Relaxed surfaces of ZrAlRu2 (P4/mmm)

Miller indices refer to the conventional cell with roughly a = 4.4 Å, c = 3.2 Å. A slab's termination, or an adsorbate's site, needn't be the most stable one. Unless it was free, the lattice is the bulk crystal's, which may come from another functional.

A (111) slab (4 Al, 8 Ru and 4 Zr atoms), relaxed in RPBE:
16
Lattice="5.4775 0 0 1.9045 5.1357 0 0 0 21.7411" pbc="T T F"
Zr 5.43 3.778 7.45
Al 1.844 1.283 7.548
Ru 4.595 1.167 7.614
Ru 2.692 3.903 7.614
Zr 3.566 2.481 9.725
Ru 6.296 2.484 9.732
Ru 4.518 5.04 9.732
Al 7.228 5.028 9.803
Al 5.396 3.754 11.938
Zr 1.675 1.165 12.016
Ru 4.423 1.162 12.009
Ru 2.628 3.743 12.009
Ru 6.124 2.479 14.127
Ru 4.454 4.879 14.127
Al 3.397 2.363 14.193
Zr 7.194 5.005 14.291

A (111) slab with CO added as an adsorbate (4 Al, 1 C, 1 O, 8 Ru and 4 Zr atoms), relaxed in RPBE with the first 8 atoms held:
18
Lattice="5.4775 0 0 1.9045 5.1357 0 0 0 21.7411" pbc="T T F"
Zr 5.43 3.778 6.2
Al 1.844 1.283 6.298
Ru 4.595 1.167 6.364
Ru 2.692 3.903 6.364
Zr 3.566 2.481 8.475
Ru 6.296 2.484 8.482
Ru 4.518 5.04 8.482
Al 7.228 5.028 8.553
Al 5.374 3.745 10.714
Zr 1.688 1.14 10.754
Ru 4.444 1.159 10.774
Ru 2.599 3.735 10.769
Al 3.476 2.432 12.865
Ru 4.416 4.972 12.884
Ru 6.149 2.446 13.056
Zr 7.116 4.988 13.073
C 6.394 2.481 14.924
O 1.042 2.467 16.089
